Relaxed structures from a DFT study of H on Se's site in free-standing monolayer 2H-MoSe2

They can include metastable forms and reference structures, such as a clean host or a free molecule. Learned potentials proposed many of the starting structures, and made any amorphous part.

A slab (HMo36Se71, charge +2, net moment 1 μB), relaxed in r2SCAN+rVV10:
108
Lattice="19.822 0 0 -9.911 17.1663 0 0 0 19" pbc="T T F"
Se -0.001 1.907 7.744
Se 3.291 1.933 7.862
Se 6.604 1.915 7.916
Se 9.91 1.913 7.927
Se 13.222 1.919 7.915
Se 16.532 1.931 7.859
Se -1.666 4.748 7.86
Se 1.669 4.744 7.862
Se 4.955 4.769 7.913
Se 8.261 4.774 7.931
Se 11.565 4.769 7.931
Se 14.863 4.769 7.917
Se -3.306 7.619 7.915
Se -0.002 7.621 7.901
Se 3.31 7.622 7.918
Se 6.612 7.626 7.931
Se 9.909 7.629 7.936
Se 13.213 7.63 7.932
Se -4.963 10.486 7.926
Se -1.653 10.488 7.919
Se 1.658 10.484 7.916
Se 4.959 10.488 7.927
Se 8.263 10.491 7.93
Se 11.562 10.487 7.932
Se -3.307 13.349 7.918
Se 6.62 13.35 7.915
Se 9.91 13.348 7.914
Se -6.617 13.354 7.914
Se -0.002 13.351 7.918
Se 3.31 13.353 7.916
Se -8.284 16.21 7.86
Se -4.963 16.215 7.897
Se -1.652 16.22 7.916
Se 1.657 16.215 7.917
Se 4.962 16.217 7.905
Se 8.288 16.212 7.858
Mo 3.261 0.027 9.52
Mo 16.569 0.027 9.522
Mo 0.001 0.079 9.476
Mo -1.584 2.822 9.475
Mo 1.58 2.82 9.479
Mo 0.004 5.669 9.522
Mo 6.59 0.003 9.567
Mo 9.915 0.001 9.579
Mo 13.227 0.013 9.57
Mo 4.93 2.862 9.565
Mo 8.252 2.866 9.585
Mo 11.571 2.86 9.586
Mo 14.899 2.857 9.566
Mo -3.289 5.699 9.567
Mo 3.29 5.698 9.566
Mo 6.597 5.715 9.588
Mo 9.915 5.72 9.595
Mo 13.22 5.721 9.588
Mo -4.947 8.574 9.586
Mo -1.653 8.567 9.569
Mo 1.648 8.566 9.569
Mo 4.957 8.575 9.586
Mo 8.258 8.587 9.595
Mo 11.561 8.581 9.595
Mo -3.31 11.439 9.579
Mo 0.006 11.438 9.575
Mo 3.304 11.447 9.58
Mo 6.612 11.449 9.585
Mo -6.612 11.455 9.585
Mo 9.913 11.451 9.587
Mo -8.272 14.326 9.565
Mo -4.968 14.315 9.567
Mo -1.656 14.312 9.574
Mo 1.656 14.305 9.575
Mo 4.973 14.31 9.569
Mo 8.273 14.334 9.565
H -0.001 1.905 10.393
Se 3.211 1.912 11.181
Se 6.581 1.905 11.23
Se 9.91 1.906 11.242
Se 13.244 1.909 11.234
Se 16.617 1.91 11.183
Se -1.606 4.685 11.181
Se 1.61 4.683 11.183
Se 4.934 4.756 11.237
Se 8.254 4.767 11.25
Se 14.885 4.757 11.235
Se -3.287 7.604 11.235
Se -0.002 7.577 11.207
Se 3.291 7.607 11.231
Se -4.957 10.49 11.242
Se -1.649 10.48 11.23
Se 1.653 10.476 11.233
Se 4.953 10.491 11.241
Se 11.565 10.497 11.249
Se -6.62 13.379 11.232
Se -3.313 13.358 11.23
Se -0.002 13.351 11.232
Se 3.315 13.362 11.233
Se 6.624 13.374 11.232
Se 9.91 13.374 11.235
Se -5.001 16.237 11.207
Se -1.663 16.22 11.232
Se 1.667 16.215 11.232
Se 5.001 16.239 11.204
Se -8.308 16.291 11.178
Se 8.313 16.295 11.183
Se 11.572 4.762 11.251
Se 6.603 7.624 11.25
Se 9.909 7.629 11.256
Se 13.223 7.628 11.25
Se 8.26 10.501 11.251

A slab (HMo36Se71, charge +1), relaxed in r2SCAN+rVV10:
108
Lattice="19.822 0 0 -9.911 17.1663 0 0 0 19" pbc="T T F"
Se 0 1.907 7.746
Se 3.293 1.931 7.864
Se 6.603 1.916 7.919
Se 9.911 1.913 7.928
Se 13.22 1.916 7.918
Se 16.53 1.932 7.864
Se -1.668 4.747 7.863
Se 1.668 4.746 7.864
Se 4.96 4.77 7.917
Se 8.261 4.771 7.933
Se 11.562 4.771 7.932
Se 14.863 4.771 7.917
Se -3.309 7.621 7.918
Se 0 7.622 7.903
Se 3.309 7.621 7.918
Se 6.611 7.628 7.932
Se 9.911 7.629 7.937
Se 13.211 7.629 7.932
Se -4.961 10.487 7.928
Se -1.655 10.486 7.919
Se 1.655 10.486 7.919
Se 4.961 10.487 7.928
Se 8.262 10.487 7.932
Se 11.561 10.487 7.932
Se 3.309 13.35 7.918
Se 9.911 13.346 7.916
Se -6.617 13.35 7.918
Se -3.309 13.35 7.919
Se 0 13.351 7.92
Se 6.617 13.35 7.918
Se -8.286 16.21 7.864
Se -4.961 16.215 7.903
Se -1.653 16.217 7.919
Se 1.654 16.217 7.919
Se 4.962 16.216 7.903
Se 8.287 16.209 7.864
Mo 3.259 0.026 9.523
Mo 16.565 0.026 9.523
Mo 0 0.08 9.478
Mo -1.582 2.821 9.478
Mo 1.583 2.821 9.478
Mo 0 5.668 9.523
Mo 6.594 0.007 9.569
Mo 9.911 0.002 9.579
Mo 13.229 0.007 9.569
Mo 4.928 2.861 9.566
Mo 8.252 2.863 9.586
Mo 11.571 2.863 9.585
Mo 14.895 2.861 9.566
Mo -3.29 5.698 9.566
Mo 3.29 5.698 9.566
Mo 6.602 5.718 9.588
Mo 9.911 5.722 9.594
Mo 13.22 5.719 9.588
Mo -1.652 8.567 9.569
Mo 1.652 8.567 9.569
Mo 4.953 8.575 9.585
Mo 8.259 8.583 9.594
Mo 11.563 8.583 9.594
Mo 14.869 8.575 9.585
Mo -3.306 11.442 9.579
Mo 0 11.438 9.575
Mo 3.307 11.442 9.579
Mo 6.613 11.449 9.585
Mo 9.911 11.45 9.587
Mo 13.21 11.449 9.585
Mo -8.273 14.328 9.566
Mo -4.969 14.313 9.569
Mo -1.656 14.307 9.575
Mo 1.657 14.307 9.575
Mo 4.969 14.312 9.569
Mo 8.273 14.328 9.566
H 0.003 1.905 10.397
Se 3.21 1.911 11.181
Se 6.581 1.907 11.231
Se 9.912 1.906 11.24
Se 13.242 1.907 11.23
Se 16.613 1.911 11.181
Se -1.609 4.686 11.181
Se 1.609 4.684 11.181
Se 4.938 4.758 11.234
Se 8.254 4.764 11.249
Se 11.569 4.764 11.249
Se 14.884 4.758 11.234
Se -3.29 7.606 11.231
Se 0 7.578 11.205
Se 3.29 7.606 11.23
Se 6.601 7.626 11.248
Se 13.221 7.626 11.249
Se -4.955 10.49 11.24
Se -1.65 10.478 11.23
Se 1.65 10.478 11.23
Se 4.955 10.49 11.24
Se 8.259 10.497 11.248
Se 11.563 10.497 11.248
Se -6.621 13.374 11.23
Se -3.313 13.359 11.23
Se 0 13.351 11.23
Se 3.314 13.359 11.23
Se 6.621 13.374 11.23
Se 9.911 13.371 11.234
Se -4.999 16.237 11.205
Se -1.663 16.217 11.23
Se 1.664 16.216 11.23
Se 5 16.237 11.205
Se -8.31 16.292 11.18
Se 8.31 16.291 11.18
Se 9.911 7.629 11.254

A slab (HMo36Se71, charge +1, net moment 2 μB), relaxed in r2SCAN+rVV10:
108
Lattice="19.822 0 0 -9.911 17.1663 0 0 0 19" pbc="T T F"
Se -0.015 1.915 7.749
Se 16.481 1.895 7.809
Se -1.66 4.808 7.808
Se 3.303 1.919 7.856
Se 6.603 1.911 7.913
Se 9.903 1.91 7.918
Se 13.203 1.908 7.898
Se 1.662 4.737 7.876
Se 4.953 4.768 7.918
Se 8.256 4.772 7.928
Se 11.553 4.769 7.918
Se 14.853 4.776 7.886
Se -3.31 7.639 7.898
Se 0.006 7.633 7.897
Se 3.31 7.618 7.922
Se 6.606 7.626 7.936
Se 9.903 7.633 7.932
Se 13.209 7.638 7.918
Se -4.962 10.496 7.918
Se -1.647 10.493 7.913
Se 1.66 10.485 7.923
Se 4.96 10.488 7.936
Se 8.261 10.492 7.936
Se 11.558 10.491 7.928
Se -3.301 13.346 7.913
Se 0.003 13.35 7.918
Se 3.312 13.347 7.923
Se -6.612 13.353 7.913
Se 6.62 13.351 7.922
Se 9.91 13.354 7.917
Se -8.268 16.206 7.853
Se -4.948 16.208 7.891
Se -1.646 16.213 7.913
Se 1.652 16.208 7.914
Se 4.956 16.206 7.898
Se 8.291 16.219 7.875
Mo 18.156 2.872 9.388
Mo 3.282 0.012 9.518
Mo 16.547 0.018 9.519
Mo 0.062 0.085 9.481
Mo 1.605 2.765 9.483
Mo 14.884 2.858 9.529
Mo -3.292 5.708 9.529
Mo -0.002 5.688 9.519
Mo 6.601 -0.001 9.563
Mo 9.915 0.002 9.574
Mo 13.222 0.005 9.56
Mo 4.931 2.853 9.565
Mo 8.249 2.861 9.58
Mo 11.563 2.858 9.572
Mo 3.286 5.694 9.567
Mo 6.599 5.713 9.589
Mo 9.91 5.723 9.587
Mo 13.214 5.723 9.566
Mo -4.953 8.585 9.571
Mo -1.653 8.575 9.56
Mo 1.652 8.567 9.572
Mo 4.953 8.574 9.591
Mo 8.256 8.585 9.595
Mo 11.561 8.583 9.586
Mo -3.303 11.44 9.574
Mo 0.005 11.441 9.576
Mo 3.304 11.444 9.586
Mo -6.612 11.452 9.579
Mo 6.613 11.451 9.591
Mo 9.915 11.456 9.588
Mo -8.264 14.33 9.564
Mo -4.957 14.311 9.563
Mo -1.653 14.306 9.572
Mo 1.657 14.303 9.576
Mo 4.969 14.313 9.573
Mo 8.275 14.334 9.566
H 0.273 1.746 10.431
Se 16.608 1.926 11.15
Se 3.231 1.888 11.195
Se 6.584 1.9 11.227
Se 9.911 1.907 11.234
Se 13.246 1.914 11.212
Se -1.623 4.684 11.151
Se 1.598 4.658 11.169
Se 4.931 4.751 11.235
Se 8.256 4.763 11.244
Se 11.572 4.762 11.234
Se 14.887 4.757 11.198
Se -3.294 7.6 11.212
Se -0.006 7.585 11.205
Se 3.288 7.599 11.236
Se 9.911 7.629 11.249
Se 13.225 7.624 11.234
Se -4.955 10.491 11.234
Se -1.649 10.477 11.228
Se 1.65 10.476 11.236
Se 4.955 10.491 11.247
Se 11.566 10.496 11.244
Se -6.613 13.375 11.226
Se -3.309 13.353 11.227
Se -0.001 13.352 11.233
Se 3.316 13.361 11.236
Se 6.626 13.38 11.235
Se 9.914 13.382 11.233
Se -4.983 16.228 11.203
Se -1.656 16.216 11.227
Se 1.665 16.217 11.228
Se 4.991 16.239 11.205
Se -8.278 16.284 11.195
Se 8.329 16.314 11.168
Se 6.601 7.62 11.251
Se 8.264 10.5 11.25

A slab (HMo36Se71, net moment 1 μB), relaxed in r2SCAN+rVV10:
108
Lattice="19.822 0 0 -9.911 17.1663 0 0 0 19" pbc="T T F"
Se -0.004 1.917 7.735
Se 3.318 1.915 7.85
Se 16.493 1.909 7.84
Se 6.61 1.912 7.924
Se 9.909 1.91 7.936
Se 13.207 1.91 7.921
Se -1.66 4.775 7.858
Se 1.66 4.757 7.875
Se 4.961 4.77 7.923
Se 8.26 4.772 7.942
Se 11.558 4.772 7.939
Se 14.858 4.772 7.915
Se -3.309 7.63 7.925
Se 0.002 7.629 7.914
Se 3.308 7.624 7.932
Se 6.61 7.631 7.949
Se 13.21 7.633 7.943
Se -4.962 10.492 7.943
Se -1.653 10.488 7.935
Se 1.656 10.487 7.938
Se 4.962 10.49 7.949
Se -3.305 13.347 7.933
Se 0.001 13.347 7.935
Se 3.307 13.346 7.936
Se -6.618 13.355 7.934
Se 6.619 13.356 7.937
Se 9.911 13.355 7.935
Se -8.284 16.217 7.88
Se -4.95 16.207 7.908
Se -1.649 16.211 7.929
Se 1.65 16.21 7.929
Se 4.952 16.206 7.91
Se 8.288 16.22 7.887
Se 9.909 7.634 7.952
Se 8.262 10.494 7.953
Se 11.559 10.494 7.95
Mo 18.184 2.805 9.438
Mo 3.28 0.02 9.529
Mo 16.543 0.021 9.53
Mo 0.019 0.115 9.496
Mo 1.623 2.777 9.461
Mo 0 5.687 9.535
Mo 6.6 0.003 9.576
Mo 9.911 0 9.589
Mo 13.222 0.003 9.576
Mo 4.932 2.853 9.566
Mo 8.253 2.86 9.593
Mo 11.566 2.861 9.591
Mo 14.886 2.854 9.558
Mo 3.293 5.696 9.569
Mo 6.603 5.716 9.597
Mo 9.91 5.722 9.604
Mo 13.217 5.718 9.591
Mo 16.527 5.702 9.559
Mo -4.953 8.578 9.596
Mo -1.65 8.57 9.581
Mo 1.65 8.569 9.585
Mo 4.952 8.576 9.601
Mo 8.258 8.586 9.61
Mo 11.563 8.586 9.607
Mo -3.305 11.443 9.594
Mo 0 11.439 9.593
Mo 3.305 11.442 9.598
Mo -6.612 11.454 9.601
Mo 6.613 11.454 9.604
Mo 9.912 11.457 9.606
Mo -8.272 14.337 9.581
Mo -4.962 14.312 9.581
Mo -1.654 14.305 9.588
Mo 1.655 14.305 9.59
Mo 4.964 14.312 9.584
Mo 8.275 14.336 9.582
H 0.039 1.918 10.361
Se 3.223 1.897 11.196
Se 6.581 1.905 11.234
Se 9.911 1.905 11.247
Se 13.242 1.908 11.232
Se 16.601 1.908 11.185
Se -1.618 4.664 11.164
Se 1.611 4.657 11.168
Se 4.933 4.75 11.236
Se 14.888 4.752 11.227
Se -3.29 7.598 11.236
Se -0.001 7.58 11.221
Se 3.288 7.597 11.242
Se -1.651 10.476 11.245
Se 1.65 10.476 11.248
Se -6.619 13.381 11.243
Se -3.311 13.358 11.244
Se 0 13.351 11.246
Se 3.311 13.359 11.247
Se 6.622 13.383 11.246
Se -4.988 16.234 11.214
Se -1.661 16.216 11.24
Se 1.662 16.218 11.241
Se 4.99 16.236 11.216
Se -8.297 16.309 11.195
Se 8.312 16.315 11.186
Se 8.253 4.762 11.256
Se 11.57 4.763 11.253
Se 6.6 7.622 11.26
Se 9.912 7.628 11.265
Se 13.223 7.622 11.255
Se -4.954 10.49 11.253
Se 4.955 10.49 11.257
Se 8.26 10.501 11.264
Se 11.564 10.5 11.263
Se 9.912 13.385 11.251

A slab (HMo36Se71, net moment 3 μB), relaxed in r2SCAN+rVV10:
108
Lattice="19.822 0 0 -9.911 17.1663 0 0 0 19" pbc="T T F"
Se -0.001 1.907 7.729
Se 3.321 1.903 7.867
Se 6.612 1.907 7.934
Se 9.91 1.909 7.95
Se 13.214 1.91 7.934
Se 16.503 1.898 7.858
Se -1.651 4.792 7.854
Se 1.659 4.779 7.868
Se 4.956 4.768 7.93
Se 14.864 4.769 7.924
Se -3.304 7.629 7.936
Se 0.001 7.645 7.915
Se 3.309 7.632 7.933
Se -1.651 10.497 7.941
Se 1.656 10.493 7.942
Se 4.957 10.488 7.949
Se -3.298 13.346 7.942
Se 3.303 13.348 7.942
Se 6.61 13.345 7.932
Se 9.911 13.349 7.926
Se -6.605 13.35 7.937
Se -0.001 13.351 7.945
Se -8.239 16.199 7.859
Se -4.942 16.205 7.918
Se -1.645 16.212 7.943
Se 1.649 16.209 7.941
Se 4.939 16.202 7.911
Se 8.249 16.202 7.863
Se 8.262 4.77 7.952
Se 11.564 4.767 7.953
Se 6.611 7.627 7.953
Se 9.911 7.629 7.958
Se 13.216 7.632 7.952
Se -4.957 10.49 7.95
Se 8.262 10.49 7.953
Se 11.566 10.488 7.952
Mo 0.012 0.048 9.446
Mo -1.609 2.846 9.437
Mo 3.292 0.008 9.542
Mo 16.522 0 9.537
Mo 1.604 2.827 9.456
Mo 0.002 5.709 9.54
Mo 6.604 -0.002 9.59
Mo 9.915 -0.001 9.604
Mo 13.222 -0.001 9.587
Mo 4.937 2.852 9.573
Mo 8.253 2.861 9.605
Mo 11.568 2.856 9.604
Mo 14.897 2.857 9.567
Mo -3.285 5.696 9.569
Mo 3.288 5.71 9.571
Mo 6.6 5.714 9.603
Mo 9.914 5.72 9.613
Mo 13.226 5.719 9.602
Mo -4.948 8.579 9.605
Mo -1.646 8.582 9.588
Mo 1.651 8.575 9.589
Mo 4.953 8.577 9.605
Mo 8.259 8.585 9.613
Mo 11.565 8.582 9.613
Mo -3.303 11.442 9.604
Mo 0.003 11.443 9.601
Mo 3.305 11.445 9.603
Mo 6.608 11.449 9.604
Mo -6.609 11.451 9.605
Mo 9.917 11.454 9.602
Mo -8.268 14.33 9.571
Mo -4.952 14.308 9.59
Mo -1.652 14.306 9.602
Mo 1.652 14.303 9.601
Mo 4.963 14.311 9.587
Mo 8.267 14.328 9.568
H 0.021 1.906 10.318
Se 3.206 1.91 11.188
Se 6.578 1.904 11.248
Se 13.252 1.908 11.242
Se 16.627 1.906 11.178
Se -1.598 4.68 11.184
Se 1.605 4.676 11.185
Se 14.898 4.749 11.239
Se 4.925 4.751 11.239
Se -3.284 7.597 11.242
Se 0.001 7.596 11.229
Se 3.289 7.603 11.248
Se -6.622 13.382 11.245
Se 6.626 13.379 11.244
Se 9.91 13.387 11.239
Se -4.983 16.228 11.229
Se 4.983 16.227 11.23
Se -8.308 16.298 11.188
Se 8.315 16.304 11.179
Se 9.911 1.906 11.262
Se 8.252 4.764 11.265
Se 11.576 4.761 11.263
Se 6.601 7.621 11.265
Se 9.911 7.629 11.271
Se 13.226 7.624 11.265
Se -4.955 10.491 11.262
Se -1.648 10.482 11.257
Se 1.653 10.478 11.255
Se 4.955 10.49 11.261
Se 8.262 10.503 11.263
Se 11.565 10.499 11.266
Se -3.308 13.355 11.257
Se 0.001 13.351 11.26
Se 3.315 13.359 11.254
Se -1.658 16.217 11.256
Se 1.664 16.214 11.255

A slab (HMo36Se71, charge -1, net moment 2 μB), relaxed in r2SCAN+rVV10:
108
Lattice="19.822 0 0 -9.911 17.1663 0 0 0 19" pbc="T T F"
Se 0 1.906 7.721
Se 3.322 1.904 7.86
Se 6.612 1.908 7.939
Se 13.211 1.908 7.938
Se 16.502 1.903 7.86
Se -1.657 4.785 7.86
Se 1.657 4.784 7.861
Se 4.96 4.77 7.93
Se 14.863 4.77 7.931
Se -3.307 7.633 7.939
Se 0 7.646 7.918
Se 3.307 7.632 7.939
Se -1.653 10.496 7.948
Se 1.653 10.496 7.948
Se -6.606 13.347 7.939
Se -3.299 13.347 7.948
Se 3.299 13.347 7.948
Se 6.606 13.346 7.939
Se 9.912 13.347 7.931
Se -8.248 16.2 7.861
Se -4.94 16.204 7.918
Se -1.646 16.21 7.948
Se 1.646 16.21 7.948
Se 4.941 16.203 7.918
Se 8.247 16.198 7.86
Se 9.912 1.908 7.958
Se 8.261 4.769 7.96
Se 11.561 4.769 7.96
Se 6.609 7.63 7.961
Se 9.911 7.629 7.969
Se 13.213 7.631 7.96
Se -4.956 10.49 7.958
Se 4.957 10.489 7.958
Se 8.259 10.488 7.96
Se 11.563 10.489 7.961
Se 0 13.351 7.953
Mo -0.002 0.055 9.443
Mo -1.603 2.833 9.442
Mo 1.604 2.831 9.444
Mo 3.292 0.008 9.535
Mo 16.531 0.006 9.536
Mo 0 5.707 9.535
Mo 6.603 -0.002 9.591
Mo 13.219 -0.002 9.591
Mo 4.931 2.855 9.57
Mo 8.253 2.858 9.611
Mo 11.57 2.858 9.611
Mo 14.891 2.855 9.569
Mo -3.286 5.704 9.57
Mo 3.286 5.703 9.57
Mo 6.6 5.717 9.608
Mo 9.911 5.72 9.622
Mo 13.223 5.717 9.608
Mo -4.95 8.578 9.611
Mo -1.648 8.579 9.592
Mo 1.649 8.579 9.592
Mo 4.95 8.578 9.611
Mo 8.258 8.584 9.622
Mo 11.565 8.584 9.622
Mo -3.302 11.444 9.61
Mo 0 11.443 9.607
Mo 3.303 11.445 9.61
Mo -6.608 11.451 9.611
Mo 6.608 11.451 9.611
Mo 9.911 11.454 9.608
Mo -8.266 14.33 9.57
Mo -4.957 14.31 9.592
Mo -1.652 14.305 9.607
Mo 1.653 14.305 9.607
Mo 4.957 14.309 9.592
Mo 8.266 14.329 9.57
Mo 0 17.164 9.609
H 0.016 1.903 10.314
Se 3.199 1.909 11.18
Se 6.571 1.905 11.247
Se 13.252 1.905 11.247
Se 16.625 1.909 11.179
Se -1.601 4.676 11.179
Se 1.601 4.675 11.178
Se 4.922 4.749 11.239
Se 14.9 4.749 11.238
Se -3.284 7.598 11.247
Se 0 7.59 11.227
Se 3.284 7.598 11.247
Se -6.624 13.384 11.247
Se 6.624 13.383 11.247
Se 9.912 13.39 11.239
Se -4.988 16.232 11.227
Se 4.989 16.231 11.227
Se -8.315 16.304 11.177
Se 8.313 16.302 11.18
Se 9.912 1.905 11.266
Se 8.248 4.762 11.271
Se 11.575 4.762 11.27
Se 6.596 7.622 11.27
Se 9.911 7.629 11.279
Se 13.226 7.622 11.271
Se -4.954 10.491 11.267
Se -1.65 10.479 11.26
Se 1.65 10.479 11.26
Se 4.954 10.491 11.266
Se 8.26 10.503 11.271
Se 11.563 10.503 11.271
Se -3.312 13.358 11.26
Se 0 13.351 11.264
Se 3.312 13.358 11.26
Se -1.662 16.216 11.26
Se 1.663 16.216 11.26

A slab (HMo36Se71, charge -1), relaxed in r2SCAN+rVV10:
108
Lattice="19.822 0 0 -9.911 17.1663 0 0 0 19" pbc="T T F"
Se -0.007 1.912 7.725
Se 16.478 1.902 7.841
Se -1.668 4.806 7.842
Se 3.324 1.91 7.859
Se 6.608 1.911 7.938
Se 9.907 1.909 7.948
Se 13.202 1.909 7.928
Se 1.648 4.716 7.91
Se 4.948 4.764 7.942
Se 11.55 4.773 7.95
Se 14.849 4.779 7.912
Se -3.312 7.639 7.928
Se 0.005 7.629 7.919
Se 3.301 7.616 7.945
Se -4.959 10.493 7.948
Se -1.647 10.488 7.94
Se -6.611 13.35 7.938
Se -3.292 13.341 7.935
Se 0.01 13.345 7.944
Se 6.617 13.36 7.945
Se 9.911 13.36 7.943
Se -8.252 16.194 7.86
Se -4.925 16.195 7.902
Se -1.637 16.207 7.935
Se 1.656 16.209 7.94
Se 4.958 16.208 7.917
Se 8.303 16.243 7.91
Se 8.251 4.771 7.958
Se 6.601 7.628 7.968
Se 9.902 7.635 7.966
Se 13.204 7.639 7.95
Se 1.66 10.485 7.951
Se 4.96 10.488 7.965
Se 8.257 10.496 7.968
Se 11.556 10.497 7.958
Se 3.312 13.347 7.95
Mo -1.646 2.856 9.41
Mo 16.528 0.04 9.538
Mo 0.142 0.126 9.485
Mo 1.616 2.677 9.484
Mo -0.03 5.693 9.54
Mo -6.601 17.163 9.524
Mo 13.226 0.001 9.585
Mo 4.925 2.844 9.582
Mo 8.251 2.858 9.606
Mo 11.564 2.86 9.6
Mo 14.879 2.864 9.555
Mo 3.284 5.693 9.581
Mo 6.594 5.711 9.614
Mo 9.904 5.722 9.616
Mo 13.212 5.723 9.595
Mo 16.522 5.709 9.556
Mo -4.954 8.582 9.6
Mo -1.648 8.572 9.586
Mo 1.647 8.567 9.597
Mo 4.943 8.574 9.618
Mo 8.253 8.587 9.625
Mo 11.56 8.589 9.616
Mo -3.299 11.44 9.599
Mo 0.003 11.438 9.602
Mo 3.306 11.443 9.612
Mo -6.608 11.453 9.606
Mo 6.609 11.46 9.618
Mo 9.913 11.462 9.615
Mo -8.26 14.34 9.582
Mo -4.948 14.304 9.581
Mo -1.645 14.301 9.594
Mo 1.658 14.305 9.601
Mo 4.967 14.317 9.596
Mo 8.274 14.337 9.581
Mo -3.299 17.16 9.581
Mo 0.006 17.163 9.598
H -0.268 2.066 10.366
Se 3.224 1.851 11.226
Se 6.579 1.896 11.244
Se 13.247 1.911 11.236
Se 16.61 1.935 11.173
Se 1.59 4.613 11.153
Se -1.631 4.674 11.173
Se 14.886 4.757 11.225
Se -3.291 7.6 11.237
Se -0.006 7.577 11.229
Se -6.612 13.382 11.244
Se -3.303 13.353 11.248
Se -4.969 16.22 11.216
Se -1.653 16.211 11.248
Se 4.998 16.244 11.228
Se -8.25 16.311 11.226
Se 8.363 16.345 11.152
Se 9.913 1.903 11.257
Se 4.917 4.742 11.251
Se 8.248 4.759 11.27
Se 11.57 4.764 11.26
Se 3.277 7.59 11.259
Se 6.594 7.621 11.274
Se 9.909 7.63 11.275
Se 13.222 7.625 11.26
Se -4.951 10.491 11.258
Se -1.648 10.473 11.252
Se 1.649 10.475 11.259
Se 4.954 10.492 11.271
Se 8.26 10.507 11.275
Se 11.565 10.505 11.27
Se 0.004 13.349 11.255
Se 3.316 13.362 11.259
Se 6.628 13.395 11.258
Se 9.914 13.398 11.251
Se 1.668 16.218 11.251

A slab (HMo36Se71, charge -1), relaxed in HSE06:
108
Lattice="19.6876 0 0 -9.8438 17.05 0 0 0 19" pbc="T T F"
Se -0.005 1.897 7.732
Se 16.365 1.889 7.849
Se -1.656 4.775 7.849
Se 3.3 1.899 7.866
Se 6.561 1.899 7.946
Se 13.112 1.897 7.935
Se 1.635 4.684 7.919
Se 14.746 4.748 7.919
Se -3.29 7.588 7.935
Se 0.004 7.579 7.925
Se -1.636 10.418 7.947
Se -6.567 13.26 7.946
Se -3.27 13.251 7.942
Se -8.197 16.084 7.866
Se -4.89 16.084 7.908
Se -1.626 16.098 7.942
Se 1.644 16.1 7.947
Se 4.923 16.099 7.925
Se 8.246 16.133 7.919
Se 9.839 1.897 7.956
Se 4.914 4.732 7.951
Se 8.194 4.739 7.966
Se 11.47 4.741 7.957
Se 3.279 7.565 7.953
Se 6.557 7.576 7.976
Se 9.834 7.584 7.974
Se 13.114 7.588 7.957
Se -4.927 10.423 7.956
Se 1.648 10.415 7.958
Se 4.927 10.417 7.972
Se 8.201 10.425 7.976
Se 11.478 10.426 7.966
Se 0.01 13.255 7.951
Se 3.289 13.257 7.958
Se 6.573 13.27 7.953
Se 9.843 13.27 7.951
Mo -1.632 2.837 9.409
Mo 16.414 0.04 9.539
Mo 0.142 0.122 9.485
Mo 1.606 2.658 9.485
Mo -0.031 5.657 9.539
Mo -6.555 17.046 9.523
Mo 13.135 0.002 9.585
Mo 4.89 2.825 9.583
Mo 8.195 2.839 9.606
Mo 11.485 2.842 9.6
Mo 14.778 2.847 9.555
Mo 3.263 5.655 9.582
Mo 6.549 5.673 9.615
Mo 9.836 5.684 9.617
Mo 13.121 5.686 9.595
Mo 16.408 5.671 9.555
Mo -4.922 8.525 9.6
Mo -1.637 8.515 9.585
Mo 1.636 8.509 9.597
Mo 4.909 8.516 9.618
Mo 8.196 8.529 9.625
Mo 11.48 8.532 9.617
Mo -6.565 11.375 9.606
Mo -3.277 11.363 9.598
Mo 0.003 11.361 9.602
Mo 3.283 11.366 9.612
Mo 6.564 11.382 9.618
Mo 9.846 11.384 9.615
Mo -8.205 14.243 9.583
Mo -4.915 14.207 9.581
Mo -1.634 14.205 9.594
Mo 1.647 14.209 9.602
Mo 4.933 14.221 9.597
Mo 8.219 14.239 9.582
Mo -3.277 17.044 9.581
Mo 0.005 17.048 9.598
H -0.248 2.039 10.357
Se 1.579 4.585 11.146
Se 8.303 16.232 11.147
Se 3.202 1.836 11.219
Se 6.533 1.883 11.237
Se 13.157 1.899 11.229
Se 16.498 1.924 11.165
Se -1.621 4.643 11.166
Se 4.883 4.711 11.245
Se 14.784 4.726 11.218
Se -3.27 7.548 11.229
Se -0.008 7.527 11.222
Se -1.638 10.403 11.244
Se -6.568 13.292 11.237
Se -3.281 13.263 11.241
Se 0.004 13.259 11.248
Se 9.846 13.307 11.245
Se -4.936 16.111 11.208
Se -1.642 16.102 11.241
Se 1.656 16.109 11.244
Se 4.963 16.135 11.222
Se -8.192 16.201 11.219
Se 9.845 1.891 11.25
Se 8.192 4.727 11.263
Se 11.491 4.732 11.253
Se 3.254 7.539 11.251
Se 6.549 7.569 11.268
Se 9.841 7.579 11.268
Se 13.131 7.574 11.253
Se -4.918 10.42 11.25
Se 1.637 10.404 11.251
Se 4.92 10.421 11.264
Se 8.204 10.436 11.268
Se 11.487 10.434 11.263
Se 3.293 13.272 11.251
Se 6.582 13.304 11.251
